Relaxed structures: R-3c Zr3O(10-11) on Pnma PtSi(011)

5 cells of Zr3O(10-11) on 4 of PtSi(011), with [10-1-2] along [100]; the film is strained by +3.3% and −1.6% in the plane and −0.5% along its normal. The learned potential PET-MAD placed the film on the substrate, for up to three pairs of terminations. DFT then relaxed up to 6 Å on each side of the interface, with the rest of the substrate held and the rest of the film rigid, and the same atoms of each slab alone.

The interface (25 O, 64 Pt, 64 Si and 75 Zr atoms), relaxed in r2SCAN+rVV10:
228
Lattice="-11.2212 0 0 -5.6106 -13.8836 0 0 0 36" pbc="T T F"
Si -12.191 -10.835 6.547
Si -6.581 -10.835 6.547
Si -12.191 -3.893 6.547
Si -6.581 -3.893 6.547
Si -13.056 -7.36 6.552
Si -7.446 -7.36 6.552
Si -7.446 -0.419 6.552
Si -1.835 -0.419 6.552
Pt -14.03 -12.234 7.361
Pt -8.42 -12.234 7.361
Pt -11.225 -8.764 7.364
Pt -5.614 -8.764 7.364
Pt -8.42 -5.292 7.361
Pt -2.809 -5.292 7.361
Pt -11.225 -1.822 7.364
Pt -5.614 -1.822 7.364
Pt -11.267 -12.849 7.598
Pt -5.656 -12.849 7.598
Pt -13.986 -9.377 7.594
Pt -8.376 -9.377 7.594
Pt -11.267 -5.907 7.598
Pt -5.656 -5.907 7.598
Pt -8.376 -2.436 7.594
Pt -2.765 -2.436 7.594
Si -10.206 -10.798 8.325
Si -4.596 -10.798 8.325
Si -9.436 -7.326 8.329
Si -3.825 -7.326 8.329
Si -10.206 -3.856 8.325
Si -4.596 -3.856 8.325
Si -9.436 -0.384 8.329
Si -3.825 -0.384 8.329
Si -12.994 -12.566 9.477
Si -7.383 -12.566 9.477
Si -12.254 -9.095 9.48
Si -6.643 -9.095 9.48
Si -12.994 -5.624 9.477
Si -7.383 -5.624 9.477
Si -6.643 -2.154 9.48
Si -1.032 -2.154 9.48
Pt -14.026 -10.516 10.347
Pt -8.416 -10.516 10.347
Pt -11.223 -7.045 10.35
Pt -5.612 -7.045 10.35
Pt -8.416 -3.574 10.347
Pt -2.805 -3.574 10.347
Pt -11.223 -0.103 10.35
Pt -5.612 -0.103 10.35
Pt -11.199 -11.099 10.611
Pt -5.589 -11.099 10.611
Pt -14.05 -7.627 10.609
Pt -8.439 -7.627 10.609
Pt -11.199 -4.157 10.611
Pt -5.589 -4.157 10.611
Pt -8.439 -0.685 10.609
Pt -2.828 -0.685 10.609
Si -15.021 -12.513 11.484
Si -9.411 -12.513 11.484
Si -10.226 -9.042 11.484
Si -4.616 -9.042 11.484
Si -9.411 -5.571 11.484
Si -3.8 -5.571 11.484
Si -10.226 -2.1 11.484
Si -4.616 -2.1 11.484
Si -7.379 -10.739 12.539
Si -0.987 -0.352 12.544
Si -13.069 -10.775 12.561
Si -12.248 -7.274 12.553
Si -6.583 -7.255 12.584
Si -7.399 -3.824 12.597
Si -1.837 -3.823 12.575
Si -6.643 -0.378 12.561
Pt -11.265 -12.165 13.362
Pt -5.624 -12.183 13.423
Pt -14.018 -8.707 13.448
Pt -8.384 -8.679 13.404
Pt -11.249 -5.224 13.374
Pt -2.759 -1.73 13.446
Pt -8.406 -1.835 13.542
Pt -11.239 -9.274 13.581
Pt -2.849 -5.837 13.647
Pt -5.659 -5.229 13.593
Pt -11.203 -2.351 13.556
Pt -5.588 -2.347 13.622
Pt -14.072 -12.803 13.675
Pt -8.39 -12.739 13.701
Pt -5.588 -9.253 13.662
Pt -8.439 -5.821 13.73
Si -9.449 -10.68 14.443
Si -4.529 -0.272 14.442
Si -10.234 -7.22 14.529
Si -14.992 -10.716 14.58
Si -3.831 -3.768 14.565
Si -10.28 -0.346 14.596
Si -4.6 -7.237 14.694
Si -9.501 -3.829 14.665
Si -12.205 -12.648 15.657
Si -6.754 -12.636 15.66
Si -7.426 -9.044 15.704
Si -12.241 -5.543 15.713
Si -13.122 -8.957 15.776
Si -6.723 -5.504 15.829
Si -2.018 -1.977 15.795
Si -7.689 -2.327 15.876
Pt -5.633 -10.595 16.15
Pt -11.414 -3.409 16.147
Pt -11.262 -10.54 16.158
Pt -5.76 -1.013 16.252
Pt -2.88 -6.854 16.43
Pt -8.46 -0.086 16.358
Pt -8.504 -11.102 16.603
Pt -11.328 -7.569 16.578
Pt -8.468 -7.044 16.56
Pt -3.031 -0.029 16.714
Pt -13.907 -10.978 16.807
Pt -2.863 -4.039 16.769
Pt -11.345 -0.607 16.789
Pt -5.56 -7.81 16.905
Pt -8.96 -4.166 17.082
Si -9.635 -9.097 17.324
Si -15.635 -12.522 17.477
Si -4.622 -5.362 17.501
Pt -6.346 -3.62 17.468
Si -4.195 -2.23 17.619
Si -9.602 -1.897 17.865
Si -4.328 -9.611 18.013
Si -9.829 -12.149 18.335
Zr -6.644 -11.987 18.674
Zr -6.807 -6.15 18.736
Si -9.575 -5.892 18.709
Zr -11.665 -3.918 18.731
Zr -11.945 -9.63 18.759
Zr -6.584 -0.912 18.764
O -12.993 -7.877 19.467
Zr -2.987 -6.136 19.485
O -1.585 -2.187 19.478
O -13.136 -13.156 19.617
O -7.448 -10.206 19.613
Zr -3.156 -0.562 19.635
Zr -14.514 -11.536 19.76
Zr -8.802 -8.608 19.761
Zr -8.383 -3.282 19.851
Zr -5.137 -3.633 20.056
Zr -11.114 -1.201 20.229
Zr -5.659 -9.36 20.332
Zr -11.331 -12.377 20.512
Zr -11.389 -6.861 20.487
O -6.696 -5.039 20.511
Zr -2.41 -3.224 21.106
Zr -8.366 -11.463 21.152
Zr -13.903 -8.744 21.165
Zr -8.293 -0.327 21.302
Zr -8.447 -5.891 21.384
O -3.854 -4.97 21.373
O -9.525 -13.346 21.536
O -15.256 -10.46 21.575
O -9.649 -7.716 21.642
O -9.486 -2.158 21.559
Zr -5.363 -6.572 21.915
Zr -5.29 -12.271 22.008
Zr -5.223 -1.237 22.003
Zr -10.81 -9.564 22.064
Zr -10.778 -3.943 22.062
Zr -13.423 -5.858 22.736
Zr -2.184 -0.293 22.741
Zr -13.478 -11.34 22.831
Zr -7.833 -8.557 22.809
Zr -7.78 -3.036 22.857
Zr -4.8 -9.46 23.438
Zr -4.668 -3.948 23.421
Zr -10.354 -12.332 23.496
Zr -10.383 -1.198 23.467
Zr -10.424 -6.777 23.563
O -6.039 -13.269 23.895
O -11.642 -10.52 23.931
O -6.011 -7.649 23.882
O -11.658 -4.938 23.921
O -5.987 -2.178 23.921
Zr -7.291 -11.453 24.355
Zr -12.901 -8.676 24.355
Zr -7.291 -5.9 24.355
Zr -1.68 -3.123 24.355
Zr -7.291 -0.346 24.355
Zr -15.479 -12.386 25.082
Zr -9.868 -9.609 25.082
Zr -4.258 -6.832 25.082
Zr -9.868 -4.056 25.082
Zr -4.258 -1.279 25.082
Zr -12.428 -11.477 25.822
Zr -6.817 -8.7 25.822
Zr -12.428 -5.923 25.822
Zr -6.817 -3.146 25.822
Zr -1.207 -0.37 25.822
O -13.688 -13.285 26.222
O -8.078 -10.508 26.222
O -13.688 -7.731 26.222
O -8.078 -4.955 26.222
O -2.467 -2.178 26.222
Zr -9.336 -12.334 26.63
Zr -14.947 -9.557 26.63
Zr -9.336 -6.78 26.63
Zr -3.726 -4.004 26.63
Zr -9.336 -1.227 26.63
Zr -6.283 -11.368 27.487
Zr -11.893 -8.591 27.487
Zr -6.283 -5.814 27.487
Zr -11.893 -3.038 27.487
Zr -6.283 -0.261 27.487
Zr -14.484 -12.338 28.097
Zr -8.873 -9.561 28.097
Zr -3.262 -6.784 28.097
Zr -8.873 -4.008 28.097
Zr -3.262 -1.231 28.097
O -10.074 -13.287 28.581
O -4.463 -10.511 28.581
O -10.074 -7.734 28.581
O -4.463 -4.957 28.581
O -10.074 -2.181 28.581
Zr -11.463 -11.482 28.804
Zr -5.852 -8.705 28.804
Zr -11.463 -5.928 28.804
Zr -5.852 -3.152 28.804
Zr -0.242 -0.375 28.804
Zr -8.472 -12.188 29.545
Zr -14.082 -9.411 29.545
Zr -8.472 -6.634 29.545
Zr -2.861 -3.857 29.545
Zr -8.472 -1.081 29.545

The strained slab of R-3c Zr3O(10-11) alone (25 O and 75 Zr atoms), relaxed in r2SCAN+rVV10:
100
Lattice="-11.2212 0 0 -5.6106 -13.8836 0 0 0 24" pbc="T T F"
Zr -6.358 -6.68 6.75
Zr -6.358 -12.234 6.75
Zr -11.969 -9.457 6.75
Zr -11.969 -3.904 6.75
Zr -6.358 -1.127 6.75
O -12.991 -13.229 7.012
O -7.38 -10.452 7.012
O -12.991 -7.676 7.012
O -7.38 -4.899 7.011
O -1.77 -2.122 7.012
Zr -14.27 -11.554 7.399
Zr -8.659 -8.777 7.399
Zr -3.049 -6 7.399
Zr -8.659 -3.224 7.399
Zr -3.049 -0.447 7.399
Zr -11.322 -12.42 8.146
Zr -5.712 -9.643 8.145
Zr -11.322 -6.866 8.146
Zr -5.712 -4.09 8.145
Zr -11.322 -1.313 8.146
Zr -8.298 -11.466 8.807
Zr -13.909 -8.69 8.807
Zr -8.298 -5.913 8.807
Zr -2.687 -3.136 8.807
Zr -8.298 -0.359 8.807
O -9.5 -13.28 9.194
O -15.111 -10.504 9.194
O -9.5 -7.727 9.194
O -3.89 -4.95 9.194
O -9.5 -2.173 9.194
Zr -5.176 -12.3 9.655
Zr -10.786 -9.523 9.655
Zr -5.176 -6.747 9.655
Zr -10.786 -3.97 9.655
Zr -5.176 -1.193 9.655
Zr -13.323 -11.381 10.393
Zr -7.712 -8.604 10.393
Zr -13.323 -5.828 10.393
Zr -7.712 -3.051 10.393
Zr -2.102 -0.274 10.393
Zr -10.281 -12.301 11.14
Zr -4.67 -9.524 11.14
Zr -10.281 -6.748 11.14
Zr -4.67 -3.971 11.14
Zr -10.281 -1.194 11.14
O -5.953 -13.254 11.564
O -11.564 -10.477 11.564
O -5.953 -7.701 11.564
O -11.564 -4.924 11.564
O -5.953 -2.147 11.564
Zr -7.222 -11.431 11.992
Zr -12.833 -8.654 11.992
Zr -7.222 -5.877 11.992
Zr -1.611 -3.101 11.992
Zr -7.222 -0.324 11.992
Zr -15.41 -12.363 12.718
Zr -9.8 -9.586 12.718
Zr -4.189 -6.81 12.718
Zr -9.799 -4.033 12.718
Zr -4.189 -1.256 12.718
Zr -12.359 -11.454 13.458
Zr -6.749 -8.677 13.458
Zr -12.359 -5.901 13.458
Zr -6.749 -3.124 13.458
Zr -1.138 -0.347 13.458
O -13.62 -13.262 13.858
O -8.009 -10.486 13.858
O -13.62 -7.709 13.858
O -8.009 -4.932 13.858
O -2.399 -2.156 13.858
Zr -9.268 -12.311 14.266
Zr -14.878 -9.535 14.266
Zr -9.268 -6.758 14.266
Zr -3.657 -3.981 14.266
Zr -9.268 -1.204 14.266
Zr -6.214 -11.345 15.123
Zr -11.825 -8.569 15.123
Zr -6.214 -5.792 15.123
Zr -11.825 -3.015 15.123
Zr -6.214 -0.238 15.123
Zr -14.415 -12.315 15.733
Zr -8.804 -9.539 15.733
Zr -3.194 -6.762 15.733
Zr -8.804 -3.985 15.733
Zr -3.194 -1.208 15.733
O -10.005 -13.265 16.217
O -4.395 -10.488 16.217
O -10.005 -7.712 16.217
O -4.395 -4.935 16.217
O -10.005 -2.158 16.217
Zr -11.394 -11.459 16.44
Zr -5.784 -8.683 16.44
Zr -11.394 -5.906 16.44
Zr -5.784 -3.129 16.44
Zr -0.173 -0.352 16.44
Zr -8.403 -12.165 17.181
Zr -14.014 -9.389 17.181
Zr -8.403 -6.612 17.181
Zr -2.792 -3.835 17.181
Zr -8.403 -1.058 17.181
